Relaxed surfaces of Ni3Co10Si30 (R-3m)

Miller indices refer to the conventional cell with roughly a = 3.8 Å, c = 141.1 Å. A slab's termination, or an adsorbate's site, needn't be the most stable one. Unless it was free, the lattice is the bulk crystal's, which may come from another functional.

A (0001) slab (10 Co, 3 Ni and 30 Si atoms), relaxed in r2SCAN with the first 40 atoms held:
43
Lattice="3.7784 0 0 -1.8892 3.2722 0 0 0 58.43" pbc="T T F"
Si 0 0 5.752
Ni 0 2.181 6.426
Si 1.889 1.091 7.209
Si 0 2.181 8.828
Co 1.889 1.091 9.467
Si 0 0 10.265
Si 1.889 1.091 11.794
Co 0 0 12.544
Si 0 2.181 13.312
Si 0 0 14.853
Co 0 2.181 15.608
Si 1.889 1.091 16.359
Si 0 2.181 17.909
Co 1.889 1.091 18.663
Si 0 0 19.426
Si 1.889 1.091 20.95
Co 0 0 21.742
Si 0 2.181 22.444
Si 0 0 24.004
Ni 0 2.181 24.804
Si 1.889 1.091 25.604
Si 0 2.181 27.164
Co 1.889 1.091 27.866
Si 0 0 28.658
Si 1.889 1.091 30.182
Co 0 0 30.945
Si 0 2.181 31.699
Si 0 0 33.249
Co 0 2.181 34
Si 1.889 1.091 34.755
Si 0 2.181 36.296
Co 1.889 1.091 37.064
Si 0 0 37.814
Si 1.889 1.091 39.343
Co 0 0 40.141
Si 0 2.181 40.78
Si 0 0 42.441
Ni 0 2.181 43.093
Si 1.889 1.091 43.848
Si 1.889 1.091 46.192
Si 0 0 46.986
Si 0 0 49.378
Si 0 2.181 50.067

A (0001) slab (10 Co, 3 Ni and 30 Si atoms), relaxed in r2SCAN with the first 39 atoms held:
43
Lattice="3.7784 0 0 -1.8892 3.2722 0 0 0 58.43" pbc="T T F"
Si 0 2.181 5.849
Si 0 0 6.536
Si 0 0 8.929
Si 1.889 1.091 9.738
Si 1.889 1.091 12.082
Ni 0 2.181 12.837
Si 0 0 13.489
Si 0 2.181 15.15
Co 0 0 15.789
Si 1.889 1.091 16.587
Si 0 0 18.116
Co 1.889 1.091 18.866
Si 0 2.181 19.634
Si 1.889 1.091 21.175
Co 0 2.181 21.93
Si 0 0 22.681
Si 0 2.181 24.231
Co 0 0 24.985
Si 1.889 1.091 25.748
Si 0 0 27.272
Co 1.889 1.091 28.064
Si 0 2.181 28.766
Si 1.889 1.091 30.326
Ni 0 2.181 31.126
Si 0 0 31.926
Si 0 2.181 33.486
Co 0 0 34.188
Si 1.889 1.091 34.98
Si 0 0 36.504
Co 1.889 1.091 37.267
Si 0 2.181 38.021
Si 1.889 1.091 39.571
Co 0 2.181 40.322
Si 0 0 41.077
Si 0 2.181 42.618
Co 0 0 43.386
Si 1.889 1.091 44.136
Si 0 0 45.665
Co 1.889 1.091 46.463
Si 0 2.181 47.175
Si 1.889 1.091 48.739
Ni 0 2.181 49.539
Si 0 0 50.208

A (0001) slab with H added as an adsorbate (30 Co, 1 H, 9 Ni and 90 Si atoms), relaxed in r2SCAN with the first 120 atoms held:
130
Lattice="0 6.5443 0 -5.6675 3.2722 0 0 0 58.43" pbc="T T F"
Si 0 0 5.752
Si -1.889 3.272 5.752
Si -3.778 6.544 5.752
Ni -3.778 2.181 6.426
Ni 0 2.181 6.426
Ni -1.889 5.454 6.426
Si -1.889 1.091 7.209
Si -3.778 4.363 7.209
Si 0 4.363 7.209
Si -3.778 2.181 8.828
Si 0 2.181 8.828
Si -1.889 5.454 8.828
Co -1.889 1.091 9.467
Co -3.778 4.363 9.467
Co 0 4.363 9.467
Si 0 0 10.265
Si -1.889 3.272 10.265
Si -3.778 6.544 10.265
Si -1.889 1.091 11.794
Si -3.778 4.363 11.794
Si 0 4.363 11.794
Co 0 0 12.544
Co -1.889 3.272 12.544
Co -3.778 6.544 12.544
Si -3.778 2.181 13.312
Si 0 2.181 13.312
Si -1.889 5.454 13.312
Si 0 0 14.853
Si -1.889 3.272 14.853
Si -3.778 6.544 14.853
Co -3.778 2.181 15.608
Co 0 2.181 15.608
Co -1.889 5.454 15.608
Si -1.889 1.091 16.359
Si -3.778 4.363 16.359
Si 0 4.363 16.359
Si -3.778 2.181 17.909
Si 0 2.181 17.909
Si -1.889 5.454 17.909
Co -1.889 1.091 18.663
Co -3.778 4.363 18.663
Co 0 4.363 18.663
Si 0 0 19.426
Si -1.889 3.272 19.426
Si -3.778 6.544 19.426
Si -1.889 1.091 20.95
Si -3.778 4.363 20.95
Si 0 4.363 20.95
Co 0 0 21.742
Co -1.889 3.272 21.742
Co -3.778 6.544 21.742
Si -3.778 2.181 22.444
Si 0 2.181 22.444
Si -1.889 5.454 22.444
Si 0 0 24.004
Si -1.889 3.272 24.004
Si -3.778 6.544 24.004
Ni -3.778 2.181 24.804
Ni 0 2.181 24.804
Ni -1.889 5.454 24.804
Si -1.889 1.091 25.604
Si -3.778 4.363 25.604
Si 0 4.363 25.604
Si -3.778 2.181 27.164
Si 0 2.181 27.164
Si -1.889 5.454 27.164
Co -1.889 1.091 27.866
Co -3.778 4.363 27.866
Co 0 4.363 27.866
Si 0 0 28.658
Si -1.889 3.272 28.658
Si -3.778 6.544 28.658
Si -1.889 1.091 30.182
Si -3.778 4.363 30.182
Si 0 4.363 30.182
Co 0 0 30.945
Co -1.889 3.272 30.945
Co -3.778 6.544 30.945
Si -3.778 2.181 31.699
Si 0 2.181 31.699
Si -1.889 5.454 31.699
Si 0 0 33.249
Si -1.889 3.272 33.249
Si -3.778 6.544 33.249
Co -3.778 2.181 34
Co 0 2.181 34
Co -1.889 5.454 34
Si -1.889 1.091 34.755
Si -3.778 4.363 34.755
Si 0 4.363 34.755
Si -3.778 2.181 36.296
Si 0 2.181 36.296
Si -1.889 5.454 36.296
Co -1.889 1.091 37.064
Co -3.778 4.363 37.064
Co 0 4.363 37.064
Si 0 0 37.814
Si -1.889 3.272 37.814
Si -3.778 6.544 37.814
Si -1.889 1.091 39.343
Si -3.778 4.363 39.343
Si 0 4.363 39.343
Co 0 0 40.141
Co -1.889 3.272 40.141
Co -3.778 6.544 40.141
Si -3.778 2.181 40.78
Si 0 2.181 40.78
Si -1.889 5.454 40.78
Si 0 0 42.441
Si -1.889 3.272 42.441
Si -3.778 6.544 42.441
Ni -3.778 2.181 43.093
Ni 0 2.181 43.093
Ni -1.889 5.454 43.093
Si -1.889 1.091 43.848
Si -3.778 4.363 43.848
Si 0 4.363 43.848
Si -1.889 1.091 46.192
Si -3.778 4.363 46.192
Si 0 4.363 46.192
Si -1.893 3.275 47.003
Si -3.774 6.547 47.003
Si 0 6.539 47.003
Si -1.849 3.406 49.385
Si -3.683 6.443 49.385
Si -0.136 6.512 49.385
Si -3.778 2.181 49.642
Si 0 2.181 50.114
Si -1.889 5.454 50.501
H 0 2.181 51.606

A (0001) slab (30 Co, 9 Ni and 90 Si atoms), relaxed in r2SCAN with the first 120 atoms held:
129
Lattice="0 6.5443 0 -5.6675 3.2722 0 0 0 58.43" pbc="T T F"
Si 0 0 5.752
Si -1.889 3.272 5.752
Si -3.778 6.544 5.752
Ni -3.778 2.181 6.426
Ni 0 2.181 6.426
Ni -1.889 5.454 6.426
Si -1.889 1.091 7.209
Si -3.778 4.363 7.209
Si 0 4.363 7.209
Si -3.778 2.181 8.828
Si 0 2.181 8.828
Si -1.889 5.454 8.828
Co -1.889 1.091 9.467
Co -3.778 4.363 9.467
Co 0 4.363 9.467
Si 0 0 10.265
Si -1.889 3.272 10.265
Si -3.778 6.544 10.265
Si -1.889 1.091 11.794
Si -3.778 4.363 11.794
Si 0 4.363 11.794
Co 0 0 12.544
Co -1.889 3.272 12.544
Co -3.778 6.544 12.544
Si -3.778 2.181 13.312
Si 0 2.181 13.312
Si -1.889 5.454 13.312
Si 0 0 14.853
Si -1.889 3.272 14.853
Si -3.778 6.544 14.853
Co -3.778 2.181 15.608
Co 0 2.181 15.608
Co -1.889 5.454 15.608
Si -1.889 1.091 16.359
Si -3.778 4.363 16.359
Si 0 4.363 16.359
Si -3.778 2.181 17.909
Si 0 2.181 17.909
Si -1.889 5.454 17.909
Co -1.889 1.091 18.663
Co -3.778 4.363 18.663
Co 0 4.363 18.663
Si 0 0 19.426
Si -1.889 3.272 19.426
Si -3.778 6.544 19.426
Si -1.889 1.091 20.95
Si -3.778 4.363 20.95
Si 0 4.363 20.95
Co 0 0 21.742
Co -1.889 3.272 21.742
Co -3.778 6.544 21.742
Si -3.778 2.181 22.444
Si 0 2.181 22.444
Si -1.889 5.454 22.444
Si 0 0 24.004
Si -1.889 3.272 24.004
Si -3.778 6.544 24.004
Ni -3.778 2.181 24.804
Ni 0 2.181 24.804
Ni -1.889 5.454 24.804
Si -1.889 1.091 25.604
Si -3.778 4.363 25.604
Si 0 4.363 25.604
Si -3.778 2.181 27.164
Si 0 2.181 27.164
Si -1.889 5.454 27.164
Co -1.889 1.091 27.866
Co -3.778 4.363 27.866
Co 0 4.363 27.866
Si 0 0 28.658
Si -1.889 3.272 28.658
Si -3.778 6.544 28.658
Si -1.889 1.091 30.182
Si -3.778 4.363 30.182
Si 0 4.363 30.182
Co 0 0 30.945
Co -1.889 3.272 30.945
Co -3.778 6.544 30.945
Si -3.778 2.181 31.699
Si 0 2.181 31.699
Si -1.889 5.454 31.699
Si 0 0 33.249
Si -1.889 3.272 33.249
Si -3.778 6.544 33.249
Co -3.778 2.181 34
Co 0 2.181 34
Co -1.889 5.454 34
Si -1.889 1.091 34.755
Si -3.778 4.363 34.755
Si 0 4.363 34.755
Si -3.778 2.181 36.296
Si 0 2.181 36.296
Si -1.889 5.454 36.296
Co -1.889 1.091 37.064
Co -3.778 4.363 37.064
Co 0 4.363 37.064
Si 0 0 37.814
Si -1.889 3.272 37.814
Si -3.778 6.544 37.814
Si -1.889 1.091 39.343
Si -3.778 4.363 39.343
Si 0 4.363 39.343
Co 0 0 40.141
Co -1.889 3.272 40.141
Co -3.778 6.544 40.141
Si -3.778 2.181 40.78
Si 0 2.181 40.78
Si -1.889 5.454 40.78
Si 0 0 42.441
Si -1.889 3.272 42.441
Si -3.778 6.544 42.441
Ni -3.778 2.181 43.093
Ni 0 2.181 43.093
Ni -1.889 5.454 43.093
Si -1.889 1.091 43.848
Si -3.778 4.363 43.848
Si 0 4.363 43.848
Si -1.889 1.091 46.192
Si -3.778 4.363 46.192
Si 0 4.363 46.192
Si -1.889 3.276 47.005
Si -3.775 6.542 47.005
Si -0.003 6.543 47.005
Si -1.889 3.447 49.398
Si -3.627 6.456 49.398
Si -0.152 6.457 49.398
Si -3.778 2.181 49.708
Si 0 2.181 49.71
Si -1.889 5.454 50.614

A (0001) slab with S added as an adsorbate (30 Co, 9 Ni, 1 S and 90 Si atoms), relaxed in r2SCAN with the first 120 atoms held:
130
Lattice="0 6.5443 0 -5.6675 3.2722 0 0 0 58.43" pbc="T T F"
Si 0 0 5.752
Si -1.889 3.272 5.752
Si -3.778 6.544 5.752
Ni -3.778 2.181 6.426
Ni 0 2.181 6.426
Ni -1.889 5.454 6.426
Si -1.889 1.091 7.209
Si -3.778 4.363 7.209
Si 0 4.363 7.209
Si -3.778 2.181 8.828
Si 0 2.181 8.828
Si -1.889 5.454 8.828
Co -1.889 1.091 9.467
Co -3.778 4.363 9.467
Co 0 4.363 9.467
Si 0 0 10.265
Si -1.889 3.272 10.265
Si -3.778 6.544 10.265
Si -1.889 1.091 11.794
Si -3.778 4.363 11.794
Si 0 4.363 11.794
Co 0 0 12.544
Co -1.889 3.272 12.544
Co -3.778 6.544 12.544
Si -3.778 2.181 13.312
Si 0 2.181 13.312
Si -1.889 5.454 13.312
Si 0 0 14.853
Si -1.889 3.272 14.853
Si -3.778 6.544 14.853
Co -3.778 2.181 15.608
Co 0 2.181 15.608
Co -1.889 5.454 15.608
Si -1.889 1.091 16.359
Si -3.778 4.363 16.359
Si 0 4.363 16.359
Si -3.778 2.181 17.909
Si 0 2.181 17.909
Si -1.889 5.454 17.909
Co -1.889 1.091 18.663
Co -3.778 4.363 18.663
Co 0 4.363 18.663
Si 0 0 19.426
Si -1.889 3.272 19.426
Si -3.778 6.544 19.426
Si -1.889 1.091 20.95
Si -3.778 4.363 20.95
Si 0 4.363 20.95
Co 0 0 21.742
Co -1.889 3.272 21.742
Co -3.778 6.544 21.742
Si -3.778 2.181 22.444
Si 0 2.181 22.444
Si -1.889 5.454 22.444
Si 0 0 24.004
Si -1.889 3.272 24.004
Si -3.778 6.544 24.004
Ni -3.778 2.181 24.804
Ni 0 2.181 24.804
Ni -1.889 5.454 24.804
Si -1.889 1.091 25.604
Si -3.778 4.363 25.604
Si 0 4.363 25.604
Si -3.778 2.181 27.164
Si 0 2.181 27.164
Si -1.889 5.454 27.164
Co -1.889 1.091 27.866
Co -3.778 4.363 27.866
Co 0 4.363 27.866
Si 0 0 28.658
Si -1.889 3.272 28.658
Si -3.778 6.544 28.658
Si -1.889 1.091 30.182
Si -3.778 4.363 30.182
Si 0 4.363 30.182
Co 0 0 30.945
Co -1.889 3.272 30.945
Co -3.778 6.544 30.945
Si -3.778 2.181 31.699
Si 0 2.181 31.699
Si -1.889 5.454 31.699
Si 0 0 33.249
Si -1.889 3.272 33.249
Si -3.778 6.544 33.249
Co -3.778 2.181 34
Co 0 2.181 34
Co -1.889 5.454 34
Si -1.889 1.091 34.755
Si -3.778 4.363 34.755
Si 0 4.363 34.755
Si -3.778 2.181 36.296
Si 0 2.181 36.296
Si -1.889 5.454 36.296
Co -1.889 1.091 37.064
Co -3.778 4.363 37.064
Co 0 4.363 37.064
Si 0 0 37.814
Si -1.889 3.272 37.814
Si -3.778 6.544 37.814
Si -1.889 1.091 39.343
Si -3.778 4.363 39.343
Si 0 4.363 39.343
Co 0 0 40.141
Co -1.889 3.272 40.141
Co -3.778 6.544 40.141
Si -3.778 2.181 40.78
Si 0 2.181 40.78
Si -1.889 5.454 40.78
Si 0 0 42.441
Si -1.889 3.272 42.441
Si -3.778 6.544 42.441
Ni -3.778 2.181 43.093
Ni 0 2.181 43.093
Ni -1.889 5.454 43.093
Si -1.889 1.091 43.848
Si -3.778 4.363 43.848
Si 0 4.363 43.848
Si -1.889 1.091 46.192
Si -3.778 4.363 46.192
Si 0 4.363 46.192
Si -5.659 3.268 46.756
Si -1.888 3.295 47.11
Si -3.798 6.532 47.11
Si -5.6 3.233 49.005
Si -1.877 3.346 49.573
Si -3.836 6.496 49.573
Si -3.841 2.217 50.086
Si -0.141 1.908 50.181
Si -1.723 5.713 50.181
S -0.93 0.537 51.81

A (0001) slab with S added as an adsorbate (30 Co, 9 Ni, 1 S and 90 Si atoms), relaxed in r2SCAN with the first 120 atoms held:
130
Lattice="0 6.5443 0 -5.6675 3.2722 0 0 0 58.43" pbc="T T F"
Si 0 0 5.752
Si -1.889 3.272 5.752
Si -3.778 6.544 5.752
Ni -3.778 2.181 6.426
Ni 0 2.181 6.426
Ni -1.889 5.454 6.426
Si -1.889 1.091 7.209
Si -3.778 4.363 7.209
Si 0 4.363 7.209
Si -3.778 2.181 8.828
Si 0 2.181 8.828
Si -1.889 5.454 8.828
Co -1.889 1.091 9.467
Co -3.778 4.363 9.467
Co 0 4.363 9.467
Si 0 0 10.265
Si -1.889 3.272 10.265
Si -3.778 6.544 10.265
Si -1.889 1.091 11.794
Si -3.778 4.363 11.794
Si 0 4.363 11.794
Co 0 0 12.544
Co -1.889 3.272 12.544
Co -3.778 6.544 12.544
Si -3.778 2.181 13.312
Si 0 2.181 13.312
Si -1.889 5.454 13.312
Si 0 0 14.853
Si -1.889 3.272 14.853
Si -3.778 6.544 14.853
Co -3.778 2.181 15.608
Co 0 2.181 15.608
Co -1.889 5.454 15.608
Si -1.889 1.091 16.359
Si -3.778 4.363 16.359
Si 0 4.363 16.359
Si -3.778 2.181 17.909
Si 0 2.181 17.909
Si -1.889 5.454 17.909
Co -1.889 1.091 18.663
Co -3.778 4.363 18.663
Co 0 4.363 18.663
Si 0 0 19.426
Si -1.889 3.272 19.426
Si -3.778 6.544 19.426
Si -1.889 1.091 20.95
Si -3.778 4.363 20.95
Si 0 4.363 20.95
Co 0 0 21.742
Co -1.889 3.272 21.742
Co -3.778 6.544 21.742
Si -3.778 2.181 22.444
Si 0 2.181 22.444
Si -1.889 5.454 22.444
Si 0 0 24.004
Si -1.889 3.272 24.004
Si -3.778 6.544 24.004
Ni -3.778 2.181 24.804
Ni 0 2.181 24.804
Ni -1.889 5.454 24.804
Si -1.889 1.091 25.604
Si -3.778 4.363 25.604
Si 0 4.363 25.604
Si -3.778 2.181 27.164
Si 0 2.181 27.164
Si -1.889 5.454 27.164
Co -1.889 1.091 27.866
Co -3.778 4.363 27.866
Co 0 4.363 27.866
Si 0 0 28.658
Si -1.889 3.272 28.658
Si -3.778 6.544 28.658
Si -1.889 1.091 30.182
Si -3.778 4.363 30.182
Si 0 4.363 30.182
Co 0 0 30.945
Co -1.889 3.272 30.945
Co -3.778 6.544 30.945
Si -3.778 2.181 31.699
Si 0 2.181 31.699
Si -1.889 5.454 31.699
Si 0 0 33.249
Si -1.889 3.272 33.249
Si -3.778 6.544 33.249
Co -3.778 2.181 34
Co 0 2.181 34
Co -1.889 5.454 34
Si -1.889 1.091 34.755
Si -3.778 4.363 34.755
Si 0 4.363 34.755
Si -3.778 2.181 36.296
Si 0 2.181 36.296
Si -1.889 5.454 36.296
Co -1.889 1.091 37.064
Co -3.778 4.363 37.064
Co 0 4.363 37.064
Si 0 0 37.814
Si -1.889 3.272 37.814
Si -3.778 6.544 37.814
Si -1.889 1.091 39.343
Si -3.778 4.363 39.343
Si 0 4.363 39.343
Co 0 0 40.141
Co -1.889 3.272 40.141
Co -3.778 6.544 40.141
Si -3.778 2.181 40.78
Si 0 2.181 40.78
Si -1.889 5.454 40.78
Si 0 0 42.441
Si -1.889 3.272 42.441
Si -3.778 6.544 42.441
Ni -3.778 2.181 43.093
Ni 0 2.181 43.093
Ni -1.889 5.454 43.093
Si -1.889 1.091 43.848
Si -3.778 4.363 43.848
Si 0 4.363 43.848
Si -1.889 1.091 46.192
Si -3.778 4.363 46.192
Si 0 4.363 46.192
Si 0 0 46.65
Si -1.889 3.272 47.147
Si -3.778 6.544 47.147
Si 0 0 48.86
Si -1.889 3.272 49.657
Si -3.778 6.544 49.657
Si 0 1.894 50.161
Si -4.027 2.325 50.161
Si -1.641 5.597 50.161
S 0 0 51.713

A (0001) slab with S added as an adsorbate (30 Co, 9 Ni, 1 S and 90 Si atoms), relaxed in r2SCAN with the first 120 atoms held:
130
Lattice="0 6.5443 0 -5.6675 3.2722 0 0 0 58.43" pbc="T T F"
Si 0 0 5.752
Si -1.889 3.272 5.752
Si -3.778 6.544 5.752
Ni -3.778 2.181 6.426
Ni 0 2.181 6.426
Ni -1.889 5.454 6.426
Si -1.889 1.091 7.209
Si -3.778 4.363 7.209
Si 0 4.363 7.209
Si -3.778 2.181 8.828
Si 0 2.181 8.828
Si -1.889 5.454 8.828
Co -1.889 1.091 9.467
Co -3.778 4.363 9.467
Co 0 4.363 9.467
Si 0 0 10.265
Si -1.889 3.272 10.265
Si -3.778 6.544 10.265
Si -1.889 1.091 11.794
Si -3.778 4.363 11.794
Si 0 4.363 11.794
Co 0 0 12.544
Co -1.889 3.272 12.544
Co -3.778 6.544 12.544
Si -3.778 2.181 13.312
Si 0 2.181 13.312
Si -1.889 5.454 13.312
Si 0 0 14.853
Si -1.889 3.272 14.853
Si -3.778 6.544 14.853
Co -3.778 2.181 15.608
Co 0 2.181 15.608
Co -1.889 5.454 15.608
Si -1.889 1.091 16.359
Si -3.778 4.363 16.359
Si 0 4.363 16.359
Si -3.778 2.181 17.909
Si 0 2.181 17.909
Si -1.889 5.454 17.909
Co -1.889 1.091 18.663
Co -3.778 4.363 18.663
Co 0 4.363 18.663
Si 0 0 19.426
Si -1.889 3.272 19.426
Si -3.778 6.544 19.426
Si -1.889 1.091 20.95
Si -3.778 4.363 20.95
Si 0 4.363 20.95
Co 0 0 21.742
Co -1.889 3.272 21.742
Co -3.778 6.544 21.742
Si -3.778 2.181 22.444
Si 0 2.181 22.444
Si -1.889 5.454 22.444
Si 0 0 24.004
Si -1.889 3.272 24.004
Si -3.778 6.544 24.004
Ni -3.778 2.181 24.804
Ni 0 2.181 24.804
Ni -1.889 5.454 24.804
Si -1.889 1.091 25.604
Si -3.778 4.363 25.604
Si 0 4.363 25.604
Si -3.778 2.181 27.164
Si 0 2.181 27.164
Si -1.889 5.454 27.164
Co -1.889 1.091 27.866
Co -3.778 4.363 27.866
Co 0 4.363 27.866
Si 0 0 28.658
Si -1.889 3.272 28.658
Si -3.778 6.544 28.658
Si -1.889 1.091 30.182
Si -3.778 4.363 30.182
Si 0 4.363 30.182
Co 0 0 30.945
Co -1.889 3.272 30.945
Co -3.778 6.544 30.945
Si -3.778 2.181 31.699
Si 0 2.181 31.699
Si -1.889 5.454 31.699
Si 0 0 33.249
Si -1.889 3.272 33.249
Si -3.778 6.544 33.249
Co -3.778 2.181 34
Co 0 2.181 34
Co -1.889 5.454 34
Si -1.889 1.091 34.755
Si -3.778 4.363 34.755
Si 0 4.363 34.755
Si -3.778 2.181 36.296
Si 0 2.181 36.296
Si -1.889 5.454 36.296
Co -1.889 1.091 37.064
Co -3.778 4.363 37.064
Co 0 4.363 37.064
Si 0 0 37.814
Si -1.889 3.272 37.814
Si -3.778 6.544 37.814
Si -1.889 1.091 39.343
Si -3.778 4.363 39.343
Si 0 4.363 39.343
Co 0 0 40.141
Co -1.889 3.272 40.141
Co -3.778 6.544 40.141
Si -3.778 2.181 40.78
Si 0 2.181 40.78
Si -1.889 5.454 40.78
Si 0 0 42.441
Si -1.889 3.272 42.441
Si -3.778 6.544 42.441
Ni -3.778 2.181 43.093
Ni 0 2.181 43.093
Ni -1.889 5.454 43.093
Si -1.889 1.091 43.848
Si -3.778 4.363 43.848
Si 0 4.363 43.848
Si -1.889 1.091 46.192
Si -3.778 4.363 46.192
Si 0 4.363 46.192
Si -5.665 3.274 46.997
Si -1.889 3.27 46.997
Si -3.781 6.546 46.999
Si -1.89 3.347 49.378
Si -3.713 6.507 49.381
Si -0.065 6.508 49.378
Si -3.779 2.182 49.902
Si 0 2.182 49.902
Si -1.887 5.453 50.372
S -1.88 5.448 52.379

A (0001) slab (30 Co, 9 Ni and 90 Si atoms), relaxed in r2SCAN with the first 120 atoms held:
129
Lattice="0 6.5443 0 -5.6675 3.2722 0 0 0 58.43" pbc="T T F"
Si 0 0 5.752
Si -1.889 3.272 5.752
Si -3.778 6.544 5.752
Ni -3.778 2.181 6.426
Ni 0 2.181 6.426
Ni -1.889 5.454 6.426
Si -1.889 1.091 7.209
Si -3.778 4.363 7.209
Si 0 4.363 7.209
Si -3.778 2.181 8.828
Si 0 2.181 8.828
Si -1.889 5.454 8.828
Co -1.889 1.091 9.467
Co -3.778 4.363 9.467
Co 0 4.363 9.467
Si 0 0 10.265
Si -1.889 3.272 10.265
Si -3.778 6.544 10.265
Si -1.889 1.091 11.794
Si -3.778 4.363 11.794
Si 0 4.363 11.794
Co 0 0 12.544
Co -1.889 3.272 12.544
Co -3.778 6.544 12.544
Si -3.778 2.181 13.312
Si 0 2.181 13.312
Si -1.889 5.454 13.312
Si 0 0 14.853
Si -1.889 3.272 14.853
Si -3.778 6.544 14.853
Co -3.778 2.181 15.608
Co 0 2.181 15.608
Co -1.889 5.454 15.608
Si -1.889 1.091 16.359
Si -3.778 4.363 16.359
Si 0 4.363 16.359
Si -3.778 2.181 17.909
Si 0 2.181 17.909
Si -1.889 5.454 17.909
Co -1.889 1.091 18.663
Co -3.778 4.363 18.663
Co 0 4.363 18.663
Si 0 0 19.426
Si -1.889 3.272 19.426
Si -3.778 6.544 19.426
Si -1.889 1.091 20.95
Si -3.778 4.363 20.95
Si 0 4.363 20.95
Co 0 0 21.742
Co -1.889 3.272 21.742
Co -3.778 6.544 21.742
Si -3.778 2.181 22.444
Si 0 2.181 22.444
Si -1.889 5.454 22.444
Si 0 0 24.004
Si -1.889 3.272 24.004
Si -3.778 6.544 24.004
Ni -3.778 2.181 24.804
Ni 0 2.181 24.804
Ni -1.889 5.454 24.804
Si -1.889 1.091 25.604
Si -3.778 4.363 25.604
Si 0 4.363 25.604
Si -3.778 2.181 27.164
Si 0 2.181 27.164
Si -1.889 5.454 27.164
Co -1.889 1.091 27.866
Co -3.778 4.363 27.866
Co 0 4.363 27.866
Si 0 0 28.658
Si -1.889 3.272 28.658
Si -3.778 6.544 28.658
Si -1.889 1.091 30.182
Si -3.778 4.363 30.182
Si 0 4.363 30.182
Co 0 0 30.945
Co -1.889 3.272 30.945
Co -3.778 6.544 30.945
Si -3.778 2.181 31.699
Si 0 2.181 31.699
Si -1.889 5.454 31.699
Si 0 0 33.249
Si -1.889 3.272 33.249
Si -3.778 6.544 33.249
Co -3.778 2.181 34
Co 0 2.181 34
Co -1.889 5.454 34
Si -1.889 1.091 34.755
Si -3.778 4.363 34.755
Si 0 4.363 34.755
Si -3.778 2.181 36.296
Si 0 2.181 36.296
Si -1.889 5.454 36.296
Co -1.889 1.091 37.064
Co -3.778 4.363 37.064
Co 0 4.363 37.064
Si 0 0 37.814
Si -1.889 3.272 37.814
Si -3.778 6.544 37.814
Si -1.889 1.091 39.343
Si -3.778 4.363 39.343
Si 0 4.363 39.343
Co 0 0 40.141
Co -1.889 3.272 40.141
Co -3.778 6.544 40.141
Si -3.778 2.181 40.78
Si 0 2.181 40.78
Si -1.889 5.454 40.78
Si 0 0 42.441
Si -1.889 3.272 42.441
Si -3.778 6.544 42.441
Ni -3.778 2.181 43.093
Ni 0 2.181 43.093
Ni -1.889 5.454 43.093
Si -1.889 1.091 43.848
Si -3.778 4.363 43.848
Si 0 4.363 43.848
Si -1.889 1.091 46.192
Si -3.778 4.363 46.192
Si 0 4.363 46.192
Si -5.664 3.27 47.005
Si -1.892 3.271 46.997
Si -3.779 6.547 46.997
Si -0.104 0.06 49.405
Si -1.815 3.333 49.391
Si -3.794 6.45 49.391
Si -3.794 2.191 49.576
Si -0.015 2.193 50.295
Si -1.907 5.461 50.295
